Relaxed surfaces of Sc3Al2GaZnO10 (C2/c)

Miller indices refer to the conventional cell with roughly a = 40.4 Å, b = 6.5 Å, c = 5.6 Å, beta = 95.2°. A slab's termination, or an adsorbate's site, needn't be the most stable one. Unless it was free, the lattice is the bulk crystal's, which may come from another functional.

A (100) slab (8 Al, 4 Ga, 40 O, 12 Sc and 4 Zn atoms), relaxed in r2SCAN:
68
Lattice="5.5962 0 0 0 6.488 0 0 0 32.9538" pbc="T T F"
O 0.434 0.72 7.416
O 3.232 5.768 7.416
O 3.364 2.345 7.462
O 0.566 4.143 7.462
Zn 1.431 2.421 7.749
Zn 4.229 4.067 7.749
Ga 4.228 0.787 7.884
Ga 1.43 5.701 7.884
O 4.253 0.767 9.784
O 1.371 2.383 9.779
O 4.169 4.105 9.779
O 1.455 5.721 9.784
Sc 3.258 2.447 10.656
Sc 0.46 4.041 10.656
Sc 0.5 0.836 10.944
Sc 3.298 5.652 10.944
O 2.41 0.882 11.8
O 5.091 2.502 11.798
O 2.293 3.986 11.798
O 5.208 5.606 11.8
O 0.482 0.811 13.492
O 3.28 5.677 13.492
Al 5.148 2.426 13.628
Al 2.349 4.062 13.628
Al 2.343 0.799 13.655
Al 5.141 5.689 13.655
O 3.272 2.426 13.789
O 0.474 4.062 13.789
O 2.288 0.723 15.495
O 5.219 2.338 15.464
O 2.421 4.15 15.464
O 5.086 5.765 15.495
Sc 3.285 2.419 16.276
Sc 0.487 4.069 16.276
Sc 0.484 0.825 16.678
Sc 3.282 5.663 16.678
O 4.146 0.906 17.49
O 1.481 2.521 17.459
O 4.279 3.967 17.459
O 1.348 5.582 17.49
O 0.497 0.818 19.164
O 3.295 5.67 19.164
Al 4.218 0.818 19.325
Al 1.426 2.445 19.299
Al 4.224 4.043 19.299
Al 1.419 5.67 19.325
O 3.287 2.433 19.462
O 0.489 4.055 19.462
O 4.274 0.742 21.156
O 1.359 2.362 21.154
O 4.157 4.126 21.154
O 1.476 5.746 21.156
Sc 3.269 2.408 22.01
Sc 0.471 4.08 22.01
Sc 0.511 0.797 22.297
Sc 3.309 5.691 22.297
O 2.398 0.861 23.175
O 5.112 2.477 23.17
O 2.314 4.011 23.17
O 5.196 5.627 23.175
Ga 5.137 2.457 25.07
Ga 2.339 4.031 25.07
Zn 2.338 0.823 25.204
Zn 5.136 5.665 25.204
O 0.405 0.899 25.492
O 3.335 2.524 25.538
O 0.537 3.964 25.538
O 3.203 5.589 25.492

A (22-1) slab (32 Al, 16 Ga, 160 O, 48 Sc and 16 Zn atoms), relaxed in r2SCAN:
272
Lattice="12.9369 0 0 -3.2078 20.2104 0 0 0 26.8128" pbc="T T F"
O 9.69 3.484 7.555
O 0.079 3.611 7.608
O 6.446 3.621 7.603
O 3.242 3.717 7.652
Zn 9.596 1.648 7.895
Zn 0.052 1.783 7.926
Ga 6.372 1.893 7.993
Ga 3.259 2.019 8.127
O 7.862 0.92 8.235
O 4.788 1.029 8.16
O 3.244 11.124 8.279
O 11.319 0.925 8.363
O 1.772 0.981 8.352
O -0.018 11.034 8.395
O 6.572 11.048 8.351
O 9.737 10.962 8.457
Sc 11.325 4.139 8.605
Sc 8.173 4.354 8.624
O 0.049 14.437 8.642
O 9.725 14.41 8.65
Sc 1.56 4.642 8.721
Sc 4.89 4.671 8.736
O 6.448 14.445 8.719
O 3.318 14.48 8.709
Al 9.736 12.645 8.902
Al 0.011 12.7 8.882
Al 6.519 12.702 8.892
Al 3.277 12.757 8.873
O 1.623 6.838 8.992
O 4.876 6.82 8.955
O 8.113 7.376 9.009
O 11.353 7.499 9.049
Sc 8.078 9.747 9.232
Sc 11.37 9.702 9.25
Sc 1.674 10.13 9.281
Sc 4.874 10.221 9.32
O 9.791 5.27 9.535
O -0.208 5.207 9.704
O 4.888 12.504 9.722
O 1.652 12.687 9.73
O 6.645 5.199 9.758
Al 0.011 7.047 9.801
Al 3.257 7.001 9.761
Al 6.496 7.036 9.752
Al 9.738 7.093 9.783
O -1.586 12.81 9.756
O 8.119 12.775 9.752
Sc -1.577 15.098 9.821
Sc 8.134 15.111 9.809
Sc 1.632 15.195 9.837
Sc 4.883 15.378 9.819
O 3.25 5.143 9.87
O 3.292 8.886 9.851
O 6.303 8.889 9.94
O 0.226 8.907 10.037
O 4.918 3.079 10.078
O 1.67 18.822 10.106
Ga 1.639 0.507 10.181
Zn 4.868 0.509 10.218
Zn 8.049 0.472 10.177
Ga 11.319 0.721 10.212
O 8.217 3.101 10.185
O 1.567 3.162 10.167
O 9.685 8.923 10.178
O 4.977 18.707 10.168
O -1.644 18.854 10.224
O 11.274 2.978 10.301
O 8.139 18.891 10.3
O 9.748 16.33 10.65
O -0.009 16.21 10.679
O 3.225 16.217 10.741
O 6.592 16.334 10.682
Zn 0.081 18.167 10.869
Zn 3.26 18.19 10.875
Ga 6.534 18.207 10.948
Ga 9.734 18.187 10.935
O 0.036 0.868 11.018
O 3.157 1.052 11.046
O -1.539 10.681 11.123
O 9.751 0.688 11.182
O 6.487 1.009 11.232
O 1.778 10.693 11.248
O 7.971 10.659 11.183
Sc 3.26 3.599 11.258
Sc 6.536 3.628 11.26
Sc 0.001 3.8 11.322
Sc 9.723 4.039 11.317
O 4.867 10.644 11.355
O 4.919 14.314 11.523
Al 8.1 12.446 11.565
Al -1.576 12.461 11.569
Al 1.664 12.468 11.59
Al 4.893 12.452 11.584
O 9.737 6.698 11.655
O 0.023 6.821 11.678
O 3.278 6.988 11.677
O 6.511 7.002 11.685
O -1.611 14.293 11.731
O 1.575 14.293 11.664
O 8.212 14.301 11.672
Sc 3.28 9.331 11.983
Sc 6.5 9.327 12.022
Sc 0.05 9.647 12.041
Sc 9.721 9.756 12.056
O 4.917 4.792 12.275
O 8.037 4.808 12.337
O 1.68 4.801 12.413
O 11.366 4.807 12.446
O 9.725 12.244 12.393
O 0.039 12.285 12.418
O 3.286 12.563 12.449
Al 1.638 6.637 12.511
Al 4.891 6.625 12.514
Al 8.131 6.676 12.527
Al 11.356 6.687 12.524
O 6.502 12.58 12.456
Sc 3.282 15.107 12.645
Sc 6.544 15.09 12.723
Sc 0.004 15.341 12.679
Sc 9.732 15.347 12.732
O 1.591 8.495 12.773
O 11.329 8.558 12.758
O 6.419 18.497 12.804
O 9.748 18.557 12.755
O 8.213 8.514 12.894
O 3.28 18.549 12.923
O 0.168 18.576 12.86
Zn 0.002 0.615 13.016
Zn 3.28 0.64 12.993
Ga 9.706 0.813 13.035
O 4.874 8.463 12.965
Ga 6.514 0.825 13.069
O 0.032 2.679 13.16
O 3.329 2.721 13.217
O 9.687 2.721 13.175
O 6.51 2.74 13.29
O 4.885 16.158 13.523
O 1.708 16.177 13.637
O 8.066 16.177 13.596
O -1.573 16.219 13.653
Ga 4.881 18.073 13.744
O 6.522 10.435 13.848
Ga 1.69 18.085 13.778
Zn -1.544 18.283 13.797
Zn 8.115 18.258 13.82
O 8.115 0.349 13.89
O 3.182 10.384 13.919
O 11.227 0.322 13.953
O 4.976 0.401 14.009
O 9.804 10.403 14.039
O 1.647 0.341 14.058
Sc 1.663 3.551 14.081
Sc 11.391 3.557 14.134
Sc 4.851 3.808 14.09
O 0.066 10.34 14.055
Sc 8.114 3.791 14.168
Al 0.039 12.211 14.289
Al 3.264 12.222 14.285
Al 6.504 12.273 14.299
Al 9.757 12.261 14.301
O 4.893 6.318 14.357
O 8.109 6.335 14.364
O 11.356 6.613 14.395
O 1.67 6.654 14.42
O 0.03 14.091 14.367
O 9.715 14.097 14.399
O 3.358 14.09 14.476
O 6.478 14.106 14.538
Sc 1.674 9.143 14.756
Sc 11.345 9.251 14.772
Sc 4.895 9.571 14.791
Sc 8.115 9.567 14.83
O 0.069 4.605 15.082
O 3.183 4.597 15.141
O 9.82 4.605 15.148
O 4.885 11.896 15.128
O 8.118 11.91 15.136
O -1.565 12.077 15.135
Al 0.034 6.437 15.244
Al 6.502 6.446 15.229
Al 9.731 6.43 15.223
Al 3.295 6.452 15.248
O 1.658 12.2 15.157
O 6.476 4.584 15.29
O 6.528 8.254 15.458
Sc 1.672 14.859 15.496
Sc -1.543 15.098 15.491
O 3.424 8.24 15.63
O 9.618 8.205 15.565
Sc 4.859 15.27 15.553
Sc 8.135 15.299 15.555
O 4.908 17.889 15.581
O 1.644 18.21 15.631
O -0.002 8.217 15.69
O 8.238 17.846 15.767
O -1.577 18.03 15.794
Ga 1.661 0.711 15.878
Ga 4.861 0.692 15.865
Zn 8.135 0.708 15.938
Zn 11.314 0.731 15.944
O 4.803 2.564 16.131
O 8.17 2.681 16.072
O 11.404 2.688 16.134
O 1.647 2.569 16.163
O 3.256 0.007 16.513
O 0.121 15.92 16.512
O 0.102 0.044 16.589
O 6.418 0.191 16.644
O 1.71 9.975 16.635
O 9.828 15.736 16.646
O 3.178 15.797 16.628
Ga 0.076 18.177 16.601
Zn 3.347 18.426 16.636
Zn 6.527 18.389 16.595
Ga 9.756 18.391 16.632
O 9.726 0.076 16.707
O 6.477 15.819 16.734
O 11.17 9.991 16.776
O 5.093 10.009 16.872
O 8.145 13.755 16.943
Sc 6.512 3.52 16.993
Sc 9.763 3.703 16.976
Sc 0.035 3.8 16.992
Sc 3.261 3.787 17.004
O 8.103 10.012 16.962
Al 1.657 11.805 17.03
Al -1.552 11.851 17.012
O 0.044 6.088 17.056
O 3.277 6.123 17.061
O 9.743 6.211 17.083
O 6.507 6.394 17.09
Al 4.899 11.862 17.061
Al 8.138 11.897 17.052
O -1.333 13.691 17.109
O 4.75 13.699 17.055
O 1.604 13.628 17.277
Sc 6.521 8.677 17.492
Sc 9.721 8.768 17.532
Sc 0.025 9.196 17.562
Sc 3.317 9.151 17.581
O 0.042 11.399 17.764
O 3.282 11.522 17.804
O 9.772 12.06 17.821
Al 8.118 6.142 17.94
Al 4.876 6.196 17.921
Al 11.384 6.198 17.931
Al 1.659 6.253 17.911
O 6.519 12.078 17.858
O 8.077 4.418 18.103
O 4.947 4.453 18.093
Sc 6.505 14.227 18.077
Sc 9.835 14.256 18.092
O 1.67 4.488 18.163
O 11.346 4.461 18.17
Sc 3.222 14.544 18.189
Sc 0.07 14.759 18.208
O 1.658 7.936 18.356
O 11.413 7.864 18.418
O 0.076 17.973 18.45
O 4.823 7.85 18.461
O 8.152 7.774 18.534
O 9.623 17.918 18.46
O 3.533 17.978 18.578
Ga 8.136 16.879 18.686
O 6.608 17.869 18.653
Ga 5.023 17.005 18.819
Zn -1.594 17.115 18.887
Zn 1.799 17.25 18.918
O 8.153 15.181 19.161
O -1.621 15.288 19.205
O 4.949 15.277 19.21
O 1.706 15.414 19.258

A (221) slab (32 Al, 16 Ga, 160 O, 48 Sc and 16 Zn atoms), relaxed in r2SCAN:
272
Lattice="12.9369 0 0 0.046 20.4634 0 0 0 26.8966" pbc="T T F"
O 3.303 16.461 7.496
O 6.514 16.514 7.483
O 4.749 0.739 7.608
O 9.849 16.633 7.551
O 12.928 16.595 7.593
O 1.59 0.647 7.723
O 11.459 20.24 7.796
O 9.718 13.275 8.107
O 0.133 13.2 8.184
O 6.511 13.174 8.247
Al 3.301 14.836 8.237
Al 6.518 14.914 8.215
Al 0.058 14.956 8.216
Al 9.793 15.021 8.191
O 9.529 2.718 8.342
O 3.305 13.091 8.308
Sc 11.314 18.059 8.283
Ga 3.214 0.341 8.421
Sc 1.697 17.447 8.423
Sc 4.907 17.469 8.406
Zn 10.155 0.997 8.466
Sc 8.149 17.528 8.459
Ga 0.104 0.147 8.553
Zn 6.105 0.253 8.709
O 6.499 18.836 8.949
O 3.328 18.895 8.911
O 9.537 18.886 8.946
O 1.683 15.222 9.01
O 4.91 15.248 9.015
O 8.153 15.257 9.018
O 11.384 14.967 9.085
O 0.262 18.809 9.099
Sc 8.184 12.454 9.296
Sc 11.381 12.672 9.318
Sc 1.644 12.118 9.372
Sc 4.936 12.081 9.421
O 12.939 5.533 9.631
O 9.761 5.688 9.647
Ga 9.704 3.849 9.707
O 3.276 5.298 9.677
O 6.626 5.426 9.702
O 1.682 9.817 9.809
O 4.919 9.863 9.83
O 8.144 9.213 9.926
Zn 3.235 3.407 10.049
O 11.381 9.121 9.973
O 12.826 1.208 10.128
O 3.257 1.355 10.098
Zn 6.609 3.532 10.086
O 6.638 1.374 10.221
Ga 12.858 3.83 10.192
O 9.815 11.458 10.19
Sc 8.108 6.813 10.316
O 12.785 11.485 10.281
O 11.299 17.312 10.286
Sc 4.926 6.288 10.382
Sc 1.756 6.437 10.403
Sc 11.375 6.905 10.37
O 6.718 11.518 10.406
O 9.777 0.711 10.509
O 3.266 11.585 10.525
O 1.829 17.187 10.47
O 4.902 17.227 10.496
O 8.113 17.279 10.514
Al 0.069 9.613 10.597
Al 6.534 9.621 10.617
Al 9.762 9.584 10.625
Al 3.297 9.652 10.605
O 11.229 3.348 10.785
Al 1.666 15.393 10.839
Al 4.922 15.425 10.838
Al 11.351 15.491 10.84
O 3.327 7.766 10.867
O 4.957 13.582 10.899
Al 8.19 15.481 10.862
O 1.453 3.328 10.983
O 8.369 3.332 11.003
O 6.323 7.76 10.993
O 1.537 13.57 10.974
O 8.273 13.63 10.962
Sc 9.742 18.716 10.962
O 4.919 3.388 11.112
O 0.278 7.803 11.078
Sc 0.087 18.209 11.135
Sc 6.509 18.522 11.078
Sc 3.296 18.565 11.052
Zn 1.612 1.124 11.224
O 11.388 13.619 11.151
Ga 11.414 0.994 11.324
Ga 8.151 1.108 11.296
Zn 4.862 1.188 11.301
O 9.716 7.779 11.259
O 0.04 15.807 11.626
O 3.295 15.397 11.715
O 6.549 15.443 11.718
O 9.78 15.644 11.689
O 1.642 19.609 11.706
O 11.537 19.597 11.791
O 4.908 19.668 11.774
O 8.057 19.689 11.828
Sc 6.568 12.961 12.049
Sc 0.065 12.526 12.13
Sc 9.783 12.552 12.086
Sc 3.291 12.965 12.054
O 8.068 5.972 12.31
O 11.449 5.957 12.259
O 1.768 5.949 12.371
O 4.892 5.965 12.413
O 3.308 9.789 12.528
O 6.547 9.822 12.527
O 0.092 10.126 12.489
O 9.779 10.158 12.466
Zn 11.327 3.965 12.747
Ga 8.142 4.104 12.699
Ga 4.913 4.113 12.806
Zn 1.679 3.979 12.851
O 11.414 1.754 13.002
Sc 6.541 7.315 13.035
Sc 3.294 7.357 13.001
O 4.938 11.965 13.028
O 6.535 17.744 13.03
O 8.032 1.753 13.06
Sc 9.803 6.947 13.119
Sc 0.102 7.086 13.054
O 8.056 11.949 13.062
O 3.241 17.77 13.062
O 9.834 17.811 13.064
O 1.784 1.64 13.158
O 1.803 11.988 13.174
O 0.093 17.784 13.232
O 4.88 1.714 13.258
O 11.372 11.963 13.296
Al 1.709 10.119 13.411
Al 4.932 10.148 13.356
Al 8.159 10.111 13.37
Al 11.396 10.109 13.389
Al 6.541 15.932 13.54
Al 0.077 15.971 13.508
Al 3.315 15.969 13.526
Al 9.764 15.961 13.486
O 6.547 3.903 13.639
O 0.102 14.117 13.601
O 9.644 3.976 13.739
O 11.381 8.296 13.665
O 9.67 14.092 13.723
O 3.396 3.864 13.836
O 1.639 8.269 13.833
O 8.232 8.31 13.834
O 3.418 14.131 13.834
Sc 11.371 18.994 13.843
Sc 1.67 19.133 13.777
O 0.014 3.863 13.894
O 4.938 8.336 13.867
O 6.535 14.115 13.869
Sc 8.18 18.723 13.895
Sc 4.932 18.765 13.862
Zn 9.748 1.638 14.046
Ga 6.514 1.504 14.09
Ga 3.285 1.513 14.197
Zn 0.1 1.652 14.15
O 1.694 15.922 14.431
O 11.382 15.953 14.408
O 4.926 16.258 14.369
O 8.166 16.291 14.369
O 6.582 20.115 14.484
O 9.705 20.131 14.526
O 3.405 20.108 14.587
O 12.962 20.123 14.638
Sc 4.906 13.119 14.848
Sc 8.182 13.115 14.843
Sc 1.691 13.528 14.811
Sc 11.408 13.554 14.766
O 3.416 6.391 15.068
O 6.566 6.412 15.123
O 12.873 6.483 15.106
O 9.831 6.471 15.19
O 1.693 10.436 15.208
O 4.925 10.637 15.179
O 8.178 10.683 15.181
O 11.434 10.273 15.271
Zn 6.566 4.428 15.595
Ga 3.277 4.509 15.6
Ga 0.013 4.622 15.573
O 1.758 18.301 15.638
Zn 9.815 4.493 15.672
O 0.085 12.461 15.746
O 6.508 2.229 15.785
Sc 8.177 7.515 15.845
Sc 4.964 7.558 15.819
Sc 11.386 7.871 15.761
O 11.196 18.277 15.819
O 3.058 2.285 15.893
O 9.975 2.289 15.914
Sc 1.732 7.364 15.934
O 3.2 12.45 15.935
O 9.936 12.51 15.923
O 5.15 18.32 15.903
Al 3.284 10.599 16.035
O 6.516 12.498 15.998
O 8.146 18.314 16.03
O 0.198 2.269 16.111
Al 0.123 10.589 16.057
Al 6.551 10.655 16.059
Al 9.808 10.687 16.057
Al 8.177 16.428 16.291
Al 1.711 16.496 16.272
Al 4.939 16.459 16.279
Al 11.404 16.467 16.3
O 1.65 4.905 16.387
O 3.36 8.801 16.383
O 6.572 8.853 16.401
O 9.645 8.893 16.427
O 8.207 14.495 16.372
O 4.755 14.562 16.491
Sc 0.098 19.175 16.527
Sc 9.717 19.643 16.493
Sc 6.547 19.792 16.515
O 0.175 8.768 16.611
O 11.626 14.595 16.615
Sc 3.366 19.267 16.58
Ga 11.506 1.787 16.705
O 4.79 4.242 16.676
O 1.659 14.622 16.707
Zn 4.819 2.085 16.811
Zn 8.193 2.21 16.848
O 8.171 4.261 16.798
O 11.538 4.408 16.769
O 0.093 16.959 16.924
O 3.329 16.867 16.97
O 6.555 16.217 17.067
O 9.792 16.263 17.088
O 4.801 0.191 17.195
O 8.151 0.319 17.22
Ga 1.723 1.768 17.19
O 1.712 20.392 17.25
O 11.426 0.084 17.266
Sc 6.537 13.999 17.475
Sc 9.829 13.962 17.524
Sc 0.092 13.408 17.578
Sc 3.289 13.626 17.601
O 11.212 7.271 17.798
O 0.089 11.113 17.811
O 4.974 7.244 17.948
O 3.32 10.823 17.879
O 6.563 10.832 17.882
O 9.79 10.858 17.887
O 1.936 7.194 17.951
O 8.145 7.185 17.986
Zn 5.322 5.364 18.187
Ga 11.323 5.47 18.343
Zn 1.272 4.62 18.431
Sc 3.325 8.552 18.438
Ga 8.213 5.276 18.475
Sc 6.566 8.611 18.491
Sc 9.776 8.633 18.474
O 1.898 2.898 18.554
Sc 0.16 8.021 18.613
O 4.963 12.906 18.649
O 8.169 12.989 18.588
Al 1.681 11.059 18.705
Al 11.415 11.124 18.681
Al 4.955 11.166 18.682
Al 8.173 11.244 18.66
O 11.34 12.88 18.712
O 1.756 12.805 18.79
O 0.014 5.84 19.101
O 9.837 4.969 19.173
O 6.679 4.877 19.289
O 1.624 9.447 19.345
O 11.483 9.485 19.303
O 4.96 9.566 19.414
O 8.171 9.619 19.401

A (001) slab (16 Al, 8 Ga, 80 O, 24 Sc and 8 Zn atoms), relaxed in r2SCAN with the first 56 atoms held:
136
Lattice="6.488 0 0 -3.244 20.2046 0 0 0 26.7324" pbc="T T F"
O -0.905 9.649 11.205
O 0.709 19.687 11.211
Al -0.818 7.814 11.301
Al 2.445 7.838 11.29
O -0.742 5.986 11.412
O 2.363 5.996 11.523
Sc 0.838 16.248 11.457
Sc -2.454 16.532 11.476
O 4.063 13.414 11.741
O 0.811 13.708 11.707
Sc 0.825 10.536 11.992
Sc 4.069 10.934 11.953
O 4.055 7.762 12.238
O 0.819 8.056 12.205
O -0.881 15.474 12.422
Sc 0.79 4.938 12.47
Sc 4.082 5.222 12.489
O 2.502 15.484 12.533
Al 2.426 13.656 12.645
O 3.953 1.783 12.735
O 2.339 11.821 12.74
Al -0.799 13.632 12.655
O 0.905 1.754 12.884
O -0.723 11.803 12.876
Ga 0.789 19.443 13.036
Zn -2.41 19.643 13.023
O 0.778 17.558 13.195
O -2.389 17.594 13.265
O 5.633 4.129 13.468
O 2.466 4.165 13.538
Zn 5.654 2.08 13.709
Ga 2.455 2.28 13.696
O 2.339 19.969 13.848
O 3.967 9.92 13.857
O 0.905 9.902 13.992
O -0.709 19.94 13.997
Al 0.818 8.067 14.087
Al 4.043 8.091 14.077
O 0.742 6.239 14.199
Sc -0.838 16.501 14.243
O 4.125 6.249 14.31
Sc 2.454 16.785 14.263
O 2.425 13.667 14.528
O -0.811 13.961 14.494
Sc 2.419 11.187 14.74
Sc -0.825 10.789 14.779
O 2.433 8.015 15.025
O -0.819 8.309 14.991
O 0.881 15.727 15.209
Sc -0.79 5.191 15.256
Sc 2.406 5.475 15.276
O -2.502 15.737 15.32
Al 0.799 13.885 15.442
Al 4.062 13.909 15.432
O 2.535 2.036 15.522
O 4.149 12.074 15.527
O -2.348 16.712 7.695
O 0.748 16.812 7.655
Zn -2.425 18.535 7.973
Ga 0.768 18.526 8.022
O 2.348 19.352 8.233
O 3.977 9.337 8.251
O 0.893 9.356 8.273
O -0.756 19.427 8.402
O 0.759 5.905 8.498
O 4.109 5.89 8.532
Al 0.833 7.662 8.675
Al 4.038 7.651 8.676
Sc -0.841 15.751 8.804
Sc 2.467 16.163 8.767
O 2.42 12.883 9.092
O -0.823 13.527 9.055
Sc -0.824 10.2 9.237
Sc 2.428 10.708 9.155
O 2.433 7.501 9.532
O -0.806 7.787 9.501
Sc -0.789 5.001 9.613
Sc 2.411 5.174 9.653
O 0.998 15.118 9.658
Al 0.8 13.31 9.832
Al 4.046 13.325 9.825
O 3.873 15.137 9.815
O 4.221 11.457 9.934
O 2.48 1.578 10.109
O 0.654 11.428 10.052
O 5.593 1.563 10.169
Zn 2.412 19.721 10.216
Ga -0.82 19.911 10.226
O -0.764 17.072 10.338
O 2.375 17.323 10.409
O 0.838 4.058 10.498
O 4.029 4.041 10.568
Zn 0.778 2.079 10.899
Ga 4.046 2.144 10.887
O 2.512 9.667 11.027
O -2.361 19.517 11.066
O 5.605 2.205 15.666
O 0.732 12.056 15.706
Ga -0.802 19.579 15.846
Zn 2.466 19.644 15.834
O -0.785 17.682 16.164
O 2.406 17.665 16.234
O 0.869 4.4 16.323
O 4.008 4.651 16.395
Ga 4.064 1.812 16.506
Zn 0.832 2.002 16.516
O 0.764 20.145 16.623
O -2.349 20.16 16.564
O 2.59 10.295 16.68
O -0.977 10.266 16.798
O -0.629 6.586 16.918
Al -0.802 8.398 16.907
Al 2.444 8.413 16.901
O 2.246 6.605 17.074
Sc 0.833 16.549 17.079
Sc -2.455 16.722 17.119
O 4.05 13.936 17.232
O 0.811 14.222 17.2
Sc 4.068 11.523 17.495
O 0.824 8.84 17.64
Sc 0.816 11.015 17.578
O 4.067 8.196 17.678
Sc 4.085 5.972 17.928
Sc 0.777 5.56 17.965
Al -0.794 14.072 18.056
Al 2.411 14.061 18.057
O -0.865 15.833 18.201
O 2.485 15.818 18.234
O 4 2.296 18.33
O 0.896 2.371 18.499
O -0.733 12.386 18.481
O 2.351 12.367 18.459
Ga 2.476 3.197 18.711
Zn 5.669 3.188 18.759
O 5.592 5.011 19.037
O 2.496 4.911 19.077
